Relaxed structures: P-3m1 Cs2PtC2(10-10) on Ia-3 Gd2O3(110)

6 cells of Cs2PtC2(10-10) on 2 of Gd2O3(110), with [1-210] along [001]; the film is strained by −2.8% and −5.0% in the plane and +4.4% along its normal. The learned potential PET-MAD placed the film on the substrate, for up to three pairs of terminations. DFT then relaxed up to 6 Å on each side of the interface, with the rest of the substrate held and the rest of the film rigid, and the same atoms of each slab alone.

The interface (60 C, 60 Cs, 80 Gd, 120 O and 30 Pt atoms), relaxed in r2SCAN+rVV10:
350
Lattice="6.1873 8.7502 0 -12.3746 8.7502 0 0 0 57.6" pbc="T T F"
O 0.876 4.303 7.297
O -2.218 13.053 7.297
O -8.52 11.083 7.363
O 0.761 11.083 7.363
O -2.565 5.975 7.528
Gd -8.03 8.959 7.497
Gd 1.25 8.959 7.497
O -5.659 14.725 7.528
O -6.801 7.079 7.577
O 2.48 7.079 7.577
Gd 1.564 2.264 7.671
Gd -4.621 6.597 7.686
Gd 4.66 6.597 7.686
Gd -1.53 11.014 7.671
Gd -1.237 4.229 7.833
Gd -4.33 12.979 7.833
O -0.645 2.017 7.869
O -10.089 8.773 7.898
O -0.808 8.773 7.898
O -3.738 10.767 7.869
Gd -7.53 5.41 8.991
Gd 1.751 5.41 8.991
O -3.969 7.934 9.204
O 5.312 7.934 9.204
O -5.194 5.288 9.268
Gd -1.749 7.345 9.281
O -7.052 9.601 9.279
O 2.229 9.601 9.279
O -8.288 14.038 9.268
Gd -4.843 16.096 9.281
Gd -7.906 11.785 9.372
Gd 1.375 11.785 9.372
O -2.598 3.417 9.502
O -0.466 5.474 9.516
O -5.691 12.168 9.502
O -3.559 14.224 9.516
Gd -1.718 1.28 9.603
O 2.132 3.162 9.572
Gd -4.812 10.03 9.603
O -0.961 11.912 9.572
O -10.02 8.64 10.915
O -0.739 8.64 10.915
O -7.184 6.539 10.995
O 2.097 6.539 10.995
Gd -4.848 6.729 11.041
Gd 4.433 6.729 11.041
O -0.471 2.337 11.173
O -3.565 11.087 11.173
Gd -1.538 4.38 11.254
O -2.618 6.421 11.315
Gd -7.742 8.751 11.266
Gd 1.539 8.751 11.266
Gd -4.632 13.13 11.254
O -5.712 15.171 11.315
Gd -10.624 10.786 11.48
Gd -1.343 10.786 11.48
O -8.28 10.966 11.489
O 1.001 10.966 11.489
O -5.444 8.827 11.572
O 3.837 8.827 11.572
O -2.605 3.268 12.926
O -5.177 5.64 12.939
Gd -10.634 7.519 12.854
Gd -1.353 7.519 12.854
O -5.699 12.018 12.926
O -8.271 14.39 12.939
O -0.489 5.318 13.02
O -3.582 14.069 13.02
Gd -1.353 1.368 13.092
Gd -7.54 5.743 13.092
Gd 1.741 5.743 13.092
Gd -4.447 10.118 13.092
O 2.083 3.5 13.164
O -8.425 7.937 13.245
O 0.856 7.937 13.245
O -1.01 12.25 13.164
Gd -4.835 3.418 13.33
O -11.519 9.571 13.258
O -2.238 9.571 13.258
Gd -7.928 12.169 13.33
Gd -1.741 4.512 14.749
O -5.331 8.743 14.667
O 3.95 8.743 14.667
Gd -4.835 13.262 14.749
O -2.355 6.801 14.761
O -5.448 15.552 14.761
O -8.542 10.623 14.892
O 0.739 10.623 14.892
Gd 1.547 2.188 14.986
Gd -4.641 6.563 14.986
Gd 4.641 6.563 14.986
Gd -1.547 10.938 14.986
O -0.739 2.502 15.081
O -3.833 11.252 15.081
O -6.926 6.324 15.211
O 2.355 6.324 15.211
Gd -7.54 8.613 15.224
Gd 1.741 8.613 15.224
O -3.95 4.383 15.306
O -7.043 13.133 15.306
Gd -1.353 0.957 16.643
Gd -4.447 9.707 16.643
O 2.238 3.554 16.715
O -0.856 5.189 16.728
O -0.856 12.304 16.715
O -3.95 13.939 16.728
O -11.365 9.626 16.809
O -2.084 9.626 16.809
Gd -1.741 7.382 16.881
Gd -7.928 11.757 16.881
Gd 1.353 11.757 16.881
Gd -4.835 16.132 16.881
O -4.104 7.485 17.034
O 5.177 7.485 17.034
O -8.792 7.807 16.953
O 0.489 7.807 16.953
O -6.676 9.857 17.047
O 2.605 9.857 17.047
Gd -7.928 5.606 17.118
Gd 1.353 5.606 17.118
Gd 1.353 2.325 18.538
O -3.833 4.3 18.456
Gd -1.741 11.075 18.538
O -6.926 13.05 18.456
O -1.01 2.14 18.55
O -4.104 10.891 18.55
O -6.676 6.7 18.681
O 2.605 6.7 18.681
Gd -1.547 4.375 18.775
Gd -7.734 8.75 18.775
Gd 1.547 8.75 18.775
Gd -4.641 13.125 18.775
O -8.792 10.8 18.87
O 0.489 10.8 18.87
Gd -4.447 6.426 19.013
O -2.084 6.61 19
Gd -7.54 15.176 19.013
O -5.177 15.36 19
O 0.739 4.45 19.095
O -2.355 13.201 19.095
Gd -7.524 11.907 20.422
Gd -4.449 3.148 20.461
O 0.47 7.647 20.502
O -8.809 7.654 20.495
O -11.36 9.986 20.509
O -2.076 9.995 20.528
Gd -7.524 5.747 20.627
Gd 1.751 5.755 20.647
O -6.659 9.697 20.593
O 2.61 9.689 20.597
Gd -1.36 1.379 20.675
O -4.094 7.882 20.719
O 5.182 7.88 20.726
Gd -4.426 10.126 20.697
O -2.223 3.587 20.839
O -5.34 5.198 20.801
O -5.31 12.336 20.84
O -8.424 13.953 20.823
Gd -1.763 7.782 20.91
Gd -4.857 16.537 20.87
O 0.907 4.32 22.235
O -2.196 13.082 22.217
Gd -7.902 8.866 22.312
Gd 1.341 8.89 22.332
O -8.545 11.147 22.299
O 0.744 11.151 22.361
O -2.377 6.284 22.535
O -5.459 15.023 22.501
Gd -4.662 6.563 22.604
Gd 4.58 6.598 22.625
O -6.939 6.868 22.602
O 2.321 6.86 22.648
Gd -10.848 10.899 22.574
Gd -1.53 10.898 22.619
O -0.733 1.947 22.804
Gd -1.383 4.268 22.855
O -3.841 10.711 22.856
Gd -4.452 12.976 22.857
O -10.118 8.735 22.955
O -0.875 8.724 22.997
Gd -1.334 13.973 24.026
Gd 1.748 5.171 24.079
O -5.248 5.128 24.188
O -3.988 8.016 24.191
O 5.385 7.977 24.239
O 2.291 9.572 24.224
O -8.352 13.889 24.207
O -7.065 9.54 24.296
Gd -7.947 11.736 24.333
Gd -4.866 16.109 24.294
O -2.597 3.355 24.411
Gd -1.842 7.409 24.435
O -5.735 12.118 24.42
O -0.372 5.726 24.511
O -3.491 14.405 24.528
O 2.101 2.993 24.581
Gd 4.347 9.953 24.618
Gd 1.339 11.747 24.557
O -0.994 11.827 24.561
Gd -4.991 9.965 24.687
Cs 1.835 7.803 26.374
Cs -5.597 6.846 26.491
Cs -9.377 9.594 26.532
Cs -6.618 14.216 26.53
Cs -2.912 12.257 26.585
Cs -0.795 3.981 26.701
C -3.759 9.218 27.313
C -4.83 9.881 27.424
Pt -2.224 8.054 27.523
C 2.926 10.663 27.477
C 1.919 11.42 27.523
Pt 4.55 9.591 27.559
Pt -6.455 10.904 27.734
C -6.211 17.298 27.798
Pt 0.447 12.588 28.021
C -0.754 6.926 28.113
C -5.22 16.6 28.139
C -8.035 11.95 28.184
C -9.02 12.696 28.431
C 0.224 6.254 28.539
Pt -3.648 15.539 28.525
Pt 1.815 5.113 28.644
C -1.02 13.741 28.554
C -2.038 14.465 28.708
Cs -3.003 5.117 29.59
Cs 0.154 9.616 29.577
Cs 1.118 2.039 29.841
Cs 4.433 6.757 29.881
Cs -6.944 8.284 29.882
Cs -4.151 12.366 29.961
Cs -3.382 8.778 31.429
Cs 3.533 10.419 31.444
Cs -7.903 11.953 31.495
Cs 0.476 6.045 31.642
Cs -0.509 13.299 31.579
Cs -4.542 16.159 31.64
Pt 0.289 2.928 33.215
C -1.3 3.983 33.241
C -2.24 4.797 33.191
Pt -3.836 5.845 33.215
C -5.425 6.9 33.241
Pt 3.383 7.303 33.215
C -6.365 7.714 33.191
C 1.794 8.358 33.241
Pt -7.961 8.761 33.215
C 0.853 9.172 33.191
C -9.549 9.816 33.241
Pt -0.742 10.22 33.215
C -10.49 10.631 33.191
C -2.331 11.275 33.241
C -3.272 12.089 33.191
Pt -4.867 13.136 33.215
C -6.456 14.192 33.241
C -7.397 15.006 33.191
Cs 3.002 4.32 34.938
Cs -1.123 7.236 34.938
Cs 6.096 8.695 34.938
Cs -5.248 10.153 34.938
Cs 1.971 11.611 34.938
Cs -2.154 14.528 34.938
Cs -0.871 3.734 36.589
Cs -4.996 6.651 36.589
Cs 2.223 8.109 36.589
Cs -9.121 9.568 36.589
Cs -1.902 11.026 36.589
Cs -6.027 13.943 36.589
Pt 1.836 5.115 38.313
C 0.247 6.171 38.339
C -0.694 6.985 38.289
Pt -2.289 8.032 38.313
C -3.878 9.087 38.339
Pt 4.93 9.49 38.313
C -4.818 9.901 38.289
C 3.341 10.546 38.339
Pt -6.414 10.949 38.313
C 2.4 11.36 38.289
C -8.002 12.004 38.339
Pt 0.805 12.407 38.313
C -8.943 12.818 38.289
C -0.784 13.462 38.339
C -1.725 14.277 38.289
Pt -3.32 15.324 38.313
C -4.909 16.379 38.339
C -5.85 17.193 38.289
Cs 1.455 2.132 40.037
Cs -2.67 5.049 40.037
Cs 4.549 6.507 40.037
Cs -6.795 7.965 40.037
Cs 0.424 9.424 40.037
Cs -3.701 12.34 40.037
Cs 0.676 5.922 41.688
Cs -3.449 8.838 41.688
Cs 3.77 10.297 41.688
Cs -7.574 11.755 41.688
Cs -0.355 13.214 41.688
Cs -4.48 16.13 41.688
Pt 0.289 2.928 43.412
C -1.3 3.983 43.438
C -2.24 4.797 43.388
Pt -3.836 5.845 43.412
C -5.425 6.9 43.438
Pt 3.383 7.303 43.412
C -6.365 7.714 43.388
C 1.794 8.358 43.438
Pt -7.961 8.761 43.412
C 0.853 9.172 43.388
C -9.549 9.816 43.438
Pt -0.742 10.22 43.412
C -10.49 10.631 43.388
C -2.331 11.275 43.438
C -3.272 12.089 43.388
Pt -4.867 13.136 43.412
C -6.456 14.192 43.438
C -7.397 15.006 43.388
Cs 3.002 4.32 45.135
Cs -1.123 7.236 45.135
Cs 6.096 8.695 45.135
Cs -5.248 10.153 45.135
Cs 1.971 11.611 45.135
Cs -2.154 14.528 45.135
Cs -0.752 3.682 46.77
Cs -4.877 6.599 46.77
Cs 2.341 8.057 46.77
Cs -9.002 9.516 46.77
Cs -1.783 10.974 46.77
Cs -5.908 13.891 46.77
C -0.475 6.779 48.508
C -4.599 9.695 48.508
C 2.619 11.154 48.508
C -8.724 12.612 48.508
C -1.506 14.071 48.508
C -5.631 16.987 48.508
Pt 2.093 4.953 48.569
C 0.546 6.051 48.565
Pt -2.032 7.869 48.569
C -3.579 8.968 48.565
Pt 5.187 9.328 48.569
C 3.64 10.427 48.565
Pt -6.157 10.786 48.569
C -7.704 11.885 48.565
Pt 1.062 12.244 48.569
C -0.485 13.343 48.565
Pt -3.063 15.161 48.569
C -4.61 16.26 48.565
Cs -1.987 4.577 50.296
Cs -6.112 7.494 50.296
Cs 1.107 8.952 50.296
Cs -10.237 10.41 50.296
Cs -3.018 11.869 50.296
Cs -7.143 14.786 50.296

The strained slab of P-3m1 Cs2PtC2(10-10) alone (60 C, 60 Cs and 30 Pt atoms), relaxed in r2SCAN+rVV10:
150
Lattice="6.1873 8.7502 0 -12.3746 8.7502 0 0 0 38.4" pbc="T T F"
Cs -1.496 4.326 7.318
Cs -5.919 6.783 7.335
Cs 1.605 8.691 7.322
Cs -9.683 10.253 7.33
Cs -2.809 11.162 7.338
Cs -6.585 14.608 7.333
Pt -1.443 1.205 8.973
Pt 1.65 5.578 8.996
C -0.007 6.537 9.04
C -1.14 7.076 8.98
Pt -2.835 7.962 8.976
C -11.259 8.091 9.034
C -12.244 8.868 8.961
C -4.432 9.017 9.014
C -5.362 9.861 8.951
C 3.088 10.914 9.032
Pt -6.748 11.178 8.984
C 1.953 11.452 8.979
Pt 0.259 12.338 8.988
C -9.149 13.243 8.992
C -1.338 13.394 9.038
C -2.267 14.238 8.978
Pt -3.655 15.554 8.991
C -8.163 12.467 9.056
Cs 1.246 2.493 10.762
Cs -3.068 5.11 10.776
Cs 4.347 6.882 10.761
Cs -7.2 8.057 10.775
Cs 0.027 9.482 10.778
Cs -4.114 12.424 10.776
Cs 0.503 6.026 12.394
Cs -3.647 8.901 12.374
Cs 3.594 10.404 12.389
Cs -7.735 11.887 12.393
Cs -0.558 13.281 12.377
Cs -4.632 16.254 12.393
Pt 0.383 2.858 14.125
C -2.147 4.728 14.101
Pt -3.742 5.775 14.125
Pt 3.476 7.233 14.125
C -6.272 7.644 14.101
Pt -7.867 8.692 14.125
C 0.947 9.103 14.101
Pt -0.648 10.15 14.125
C -10.397 10.561 14.101
C -3.178 12.019 14.101
Pt -4.773 13.067 14.125
C -7.303 14.936 14.101
C -1.206 3.913 14.151
C -5.331 6.83 14.151
C 1.888 8.289 14.151
C -9.456 9.747 14.151
C -2.237 11.205 14.151
C -6.362 14.122 14.151
Cs -1.029 7.167 15.849
Cs -5.154 10.083 15.849
Cs 2.064 11.542 15.849
Cs -9.279 13 15.849
Cs -2.061 14.458 15.849
Cs -6.186 17.375 15.849
Cs -0.777 3.665 17.5
Cs -4.902 6.581 17.5
Cs 2.316 8.04 17.5
Cs -9.027 9.498 17.5
Cs -1.808 10.957 17.5
Cs -5.933 13.873 17.5
Pt 1.93 5.046 19.224
C 0.341 6.101 19.25
C -0.6 6.915 19.2
Pt -2.195 7.962 19.224
C -3.784 9.018 19.25
Pt 5.023 9.421 19.224
C -4.725 9.832 19.2
C 3.435 10.476 19.25
Pt -6.32 10.879 19.224
C 2.494 11.29 19.2
C -7.909 11.934 19.25
Pt 0.898 12.337 19.224
C -8.85 12.749 19.2
C -0.69 13.393 19.25
C -1.631 14.207 19.2
Pt -3.226 15.254 19.224
C -4.815 16.31 19.25
C -5.756 17.124 19.2
Cs -2.576 4.979 20.947
Cs -6.701 7.896 20.947
Cs 0.518 9.354 20.947
Cs -10.826 10.812 20.947
Cs -3.607 12.271 20.947
Cs -7.732 15.188 20.947
Cs 0.77 5.852 22.598
Cs -3.355 8.769 22.598
Cs 3.863 10.227 22.598
Cs -7.48 11.686 22.598
Cs -0.262 13.144 22.598
Cs -4.387 16.061 22.598
Pt 0.383 2.858 24.322
C -1.206 3.913 24.348
C -2.147 4.728 24.298
Pt -3.742 5.775 24.322
C -5.331 6.83 24.348
Pt 3.476 7.233 24.322
C -6.272 7.644 24.298
C 1.888 8.289 24.348
Pt -7.867 8.692 24.322
C 0.947 9.103 24.298
C -9.456 9.747 24.348
Pt -0.648 10.15 24.322
C -10.397 10.561 24.298
C -2.237 11.205 24.348
C -3.178 12.019 24.298
Pt -4.773 13.067 24.322
C -6.362 14.122 24.348
C -7.303 14.936 24.298
Cs -1.029 7.167 26.046
Cs -5.154 10.083 26.046
Cs 2.064 11.542 26.046
Cs -9.279 13 26.046
Cs -2.061 14.458 26.046
Cs -6.186 17.375 26.046
Cs -0.659 3.613 27.681
Cs -4.783 6.529 27.681
Cs 2.435 7.988 27.681
Cs -8.908 9.446 27.681
Cs -1.69 10.905 27.681
Cs -5.815 13.821 27.681
C -0.381 6.709 29.418
C -4.506 9.626 29.418
C 2.713 11.084 29.418
C -8.631 12.543 29.418
C -1.412 14.001 29.418
C -5.537 16.918 29.418
Pt 2.187 4.883 29.48
C 0.639 5.982 29.475
Pt -1.938 7.8 29.48
C -3.485 8.899 29.475
Pt 5.28 9.258 29.48
C 3.733 10.357 29.475
Pt -6.063 10.716 29.48
C -7.61 11.815 29.475
Pt 1.155 12.175 29.48
C -0.392 13.274 29.475
Pt -2.97 15.092 29.48
C -4.517 16.19 29.475
Cs -1.893 4.507 31.206
Cs -6.018 7.424 31.206
Cs 1.2 8.882 31.206
Cs -10.143 10.341 31.206
Cs -2.924 11.799 31.206
Cs -7.049 14.716 31.206

The interface (60 C, 60 Cs, 80 Gd, 120 O and 30 Pt atoms), relaxed in r2SCAN+rVV10:
350
Lattice="6.1873 8.7502 0 -12.3746 8.7502 0 0 0 56" pbc="T T F"
O -7.148 9.618 6.523
O 2.133 9.618 6.523
O -5.309 5.198 6.641
Gd 1.771 5.185 6.595
O -3.78 8.121 6.562
O 5.501 8.121 6.562
O -8.402 13.948 6.641
Gd -1.323 13.935 6.595
O -0.416 5.6 6.753
Gd -1.784 7.336 6.793
Gd -7.927 11.725 6.789
Gd 1.354 11.725 6.789
O -3.51 14.35 6.753
Gd -4.878 16.086 6.793
O 2.098 3.131 6.867
O -2.712 3.303 6.929
Gd -4.987 9.948 6.945
Gd 4.294 9.948 6.945
O -0.996 11.882 6.867
O -5.806 12.053 6.929
Gd -4.83 6.703 8.142
Gd 4.451 6.703 8.142
O -10.045 8.646 8.121
O -0.764 8.646 8.121
O -7.197 6.516 8.263
O 2.084 6.516 8.263
O -0.491 2.303 8.414
Gd -1.507 4.33 8.379
Gd -7.763 8.736 8.443
Gd 1.518 8.736 8.443
O -3.585 11.053 8.414
Gd -4.601 13.081 8.379
O -2.595 6.398 8.55
O -5.688 15.149 8.55
Gd -10.669 10.774 8.723
Gd -1.388 10.774 8.723
O -5.512 8.861 8.788
O 3.769 8.861 8.788
O -8.318 10.929 8.79
O 0.962 10.929 8.79
Gd -1.333 7.495 10.145
Gd -4.427 16.245 10.145
O -2.601 3.291 10.186
O -5.173 5.671 10.163
O -5.694 12.041 10.186
O -8.266 14.421 10.163
O -0.475 5.331 10.275
O -3.569 14.081 10.275
Gd -1.362 1.392 10.351
O 2.074 3.515 10.422
Gd -7.538 5.739 10.36
Gd 1.743 5.739 10.36
Gd -4.455 10.142 10.351
O -1.02 12.266 10.422
O -8.447 7.917 10.508
O 0.834 7.917 10.508
O -11.51 9.545 10.523
O -2.229 9.545 10.523
Gd -4.825 3.442 10.582
Gd -7.919 12.193 10.582
O -5.331 8.743 11.872
O 3.95 8.743 11.872
Gd -1.741 4.512 11.953
O -2.355 6.801 11.966
Gd -4.835 13.262 11.953
O -5.448 15.552 11.966
O -8.542 10.623 12.097
O 0.739 10.623 12.097
Gd 1.547 2.188 12.191
Gd -4.641 6.563 12.191
Gd 4.641 6.563 12.191
Gd -1.547 10.938 12.191
O -0.739 2.502 12.285
O -3.833 11.252 12.285
O -6.926 6.324 12.416
O 2.355 6.324 12.416
Gd -7.54 8.613 12.429
Gd 1.741 8.613 12.429
O -3.95 4.383 12.51
O -7.043 13.133 12.51
Gd -1.353 0.957 13.848
Gd -4.447 9.707 13.848
O 2.238 3.554 13.919
O -0.856 5.189 13.932
O -0.856 12.304 13.919
O -3.95 13.939 13.932
O -11.365 9.626 14.014
O -2.084 9.626 14.014
Gd -1.741 7.382 14.085
Gd -7.928 11.757 14.085
Gd 1.353 11.757 14.085
Gd -4.835 16.132 14.085
O -4.104 7.485 14.239
O 5.177 7.485 14.239
O -8.792 7.807 14.157
O 0.489 7.807 14.157
Gd -7.928 5.606 14.323
Gd 1.353 5.606 14.323
O -6.676 9.857 14.252
O 2.605 9.857 14.252
Gd 1.353 2.325 15.742
O -3.833 4.3 15.661
Gd -1.741 11.075 15.742
O -6.926 13.05 15.661
O -1.01 2.14 15.755
O -4.104 10.891 15.755
O -6.676 6.7 15.886
O 2.605 6.7 15.886
Gd -1.547 4.375 15.98
Gd -7.734 8.75 15.98
Gd 1.547 8.75 15.98
Gd -4.641 13.125 15.98
O -8.792 10.8 16.074
O 0.489 10.8 16.074
Gd -4.447 6.426 16.218
O -2.084 6.61 16.205
Gd -7.54 15.176 16.218
O -5.177 15.36 16.205
O 0.739 4.45 16.299
O -2.355 13.201 16.299
Gd -4.447 3.144 17.637
Gd -7.54 11.894 17.637
O -8.792 7.643 17.708
O 0.489 7.643 17.708
O -11.364 10.015 17.721
O -2.083 10.015 17.721
O -6.676 9.694 17.803
O 2.605 9.693 17.803
Gd -1.353 1.368 17.874
Gd -7.54 5.743 17.874
Gd 1.741 5.743 17.874
O -4.104 7.875 17.946
O 5.177 7.875 17.946
Gd -4.447 10.118 17.874
O -2.238 3.562 18.028
O -5.331 5.196 18.041
O -5.331 12.312 18.028
O -8.425 13.946 18.041
Gd -11.022 7.794 18.112
Gd -1.741 7.794 18.112
O 0.829 4.378 19.467
Gd -7.949 8.894 19.503
Gd 1.34 8.893 19.546
O -8.564 11.177 19.527
O 0.722 11.167 19.523
O -2.257 13.125 19.452
O -2.346 6.241 19.705
Gd -4.632 6.563 19.732
Gd 4.639 6.572 19.734
O -5.442 14.999 19.699
Gd 1.53 2.182 19.794
O -6.927 6.894 19.845
O 2.359 6.887 19.838
Gd -1.549 10.919 19.787
O -0.758 1.949 20.001
Gd -1.357 4.225 20.035
O -3.843 10.712 19.982
Gd -4.441 12.984 19.996
O -10.155 8.745 20.105
O -0.877 8.734 20.106
Gd -7.523 5.341 21.42
Gd 1.75 5.372 21.437
O -7.03 9.597 21.45
O -5.208 5.266 21.523
O -3.963 7.934 21.49
O 5.32 7.929 21.501
O 2.201 9.584 21.537
O -8.287 14.02 21.529
Gd -7.92 11.798 21.652
Gd 1.37 11.772 21.657
Gd -4.855 16.124 21.744
O 2.12 3.133 21.833
Gd -1.744 7.352 21.763
O -0.985 11.874 21.813
O -5.658 12.2 21.818
O -2.566 3.446 21.856
O -0.492 5.441 21.931
O -3.579 14.216 21.881
Gd -1.715 1.27 21.996
Gd -4.771 10.018 21.96
Gd -4.902 6.801 23.145
O 2.097 6.62 23.234
Gd 4.441 6.785 23.172
O -10.046 8.757 23.219
O -0.802 8.763 23.235
O -7.208 6.575 23.259
Gd -7.695 8.78 23.342
O -3.462 11.141 23.339
O -0.365 2.382 23.393
O -2.818 6.162 23.527
Gd -4.545 13.121 23.475
Gd -1.483 4.377 23.577
Gd 1.558 8.828 23.574
O -5.826 14.942 23.565
Gd -1.28 10.8 23.748
O -8.262 10.998 23.695
O 0.977 11.052 23.693
O -5.51 8.847 23.779
O 3.78 8.804 23.77
Gd -10.535 10.789 23.758
Cs -5.434 4.44 25.569
Cs -9.724 7.065 25.635
Cs -2.767 8.249 25.602
Cs 2.511 5.417 25.75
Cs -6.256 10.909 25.806
Cs 5.109 9.491 25.993
C -1.824 11.416 26.429
C 0.392 3.395 26.507
C -0.662 4.089 26.463
C -0.845 10.634 26.598
Pt -3.405 12.536 26.608
Pt -10.462 10.954 26.784
Pt -2.275 5.063 26.944
Pt 0.674 9.475 26.93
C -8.985 9.765 27.23
C -4.976 13.539 27.174
C 2.216 8.381 27.404
C -8.024 9.013 27.546
C -5.974 14.211 27.549
C -3.812 6.087 27.585
C 3.217 7.695 27.745
C -4.825 6.807 27.793
Pt -6.437 7.907 27.775
Pt -7.548 15.323 27.828
Cs -3.007 2.362 28.82
Cs 0.115 6.509 28.794
Cs -3.773 9.72 28.938
Cs -1.033 13.653 28.961
Cs -11.039 8.131 29.08
Cs -8.077 12.252 29.057
Cs 0.521 3.059 30.59
Cs -0.264 10.162 30.609
Cs -4.756 13.364 30.624
Cs -3.655 6.022 30.73
Cs 3.558 7.481 30.82
Cs -7.614 8.812 30.787
C -2.222 1.84 32.338
C -6.347 4.757 32.338
C 0.871 6.215 32.338
C -10.472 7.673 32.338
C -3.253 9.132 32.338
C -7.378 12.049 32.338
C -1.281 1.026 32.388
Pt -3.817 2.887 32.362
C -5.406 3.943 32.388
C 1.812 5.401 32.388
Pt -7.942 5.804 32.362
C -9.531 6.859 32.388
Pt -0.724 7.262 32.362
C -2.313 8.318 32.388
Pt -12.067 8.721 32.362
Pt -4.849 10.179 32.362
C -6.438 11.234 32.388
Pt -8.974 13.096 32.362
Cs -1.105 4.279 34.086
Cs -5.23 7.196 34.086
Cs 1.989 8.654 34.086
Cs -9.354 10.113 34.086
Cs -2.136 11.571 34.086
Cs -6.261 14.488 34.086
Cs -0.853 0.777 35.736
Cs -4.978 3.694 35.736
Cs 2.241 5.152 35.736
Cs -9.102 6.611 35.736
Cs -1.884 8.069 35.736
Cs -6.009 10.986 35.736
C -0.675 4.027 37.437
C -4.8 6.944 37.437
C 2.418 8.403 37.437
C -8.925 9.861 37.437
C -1.707 11.319 37.437
C -5.832 14.236 37.437
C 0.265 3.213 37.487
Pt -2.271 5.075 37.461
C -3.86 6.13 37.487
C 3.359 7.588 37.487
Pt -6.396 7.992 37.461
C -7.984 9.047 37.487
Pt 0.823 9.45 37.461
C -0.766 10.505 37.487
Pt -10.52 10.908 37.461
Pt -3.302 12.367 37.461
C -4.891 13.422 37.487
Pt -7.427 15.283 37.461
Cs -2.652 2.091 39.184
Cs -6.777 5.008 39.184
Cs 0.442 6.467 39.184
Cs -10.901 7.925 39.184
Cs -3.683 9.383 39.184
Cs -7.808 12.3 39.184
Cs 0.694 2.965 40.835
Cs -3.431 5.881 40.835
Cs 3.788 7.34 40.835
Cs -7.556 8.798 40.835
Cs -0.337 10.256 40.835
Cs -4.462 13.173 40.835
C -2.222 1.84 42.535
C -6.347 4.757 42.535
C 0.871 6.215 42.535
C -10.472 7.673 42.535
C -3.253 9.132 42.535
C -7.378 12.049 42.535
C -1.281 1.026 42.585
Pt -3.817 2.887 42.559
C -5.406 3.943 42.585
C 1.812 5.401 42.585
Pt -7.942 5.804 42.559
C -9.531 6.859 42.585
Pt -0.724 7.262 42.559
C -2.313 8.318 42.585
Pt -12.067 8.721 42.559
Pt -4.849 10.179 42.559
C -6.438 11.234 42.585
Pt -8.974 13.096 42.559
Cs -1.105 4.279 44.282
Cs -5.23 7.196 44.282
Cs 1.989 8.654 44.282
Cs -9.354 10.113 44.282
Cs -2.136 11.571 44.282
Cs -6.261 14.488 44.282
Cs -0.734 0.725 45.918
Cs -4.859 3.642 45.918
Cs 2.36 5.1 45.918
Cs -8.984 6.559 45.918
Cs -1.765 8.017 45.918
Cs -5.89 10.934 45.918
C 0.564 3.094 47.712
C -0.456 3.822 47.655
Pt -2.014 4.912 47.717
C -3.561 6.011 47.712
C -4.581 6.738 47.655
C 3.658 7.469 47.712
Pt -6.139 7.829 47.717
C 2.637 8.197 47.655
C -7.686 8.928 47.712
Pt 1.08 9.287 47.717
C -8.706 9.655 47.655
C -0.467 10.386 47.712
Pt -10.264 10.746 47.717
C -1.488 11.113 47.655
Pt -3.045 12.204 47.717
C -4.592 13.303 47.712
C -5.612 14.03 47.655
Pt -7.17 15.121 47.717
Cs -1.969 1.62 49.443
Cs -6.093 4.536 49.443
Cs 1.125 5.995 49.443
Cs -10.218 7.453 49.443
Cs -3 8.912 49.443
Cs -7.125 11.828 49.443
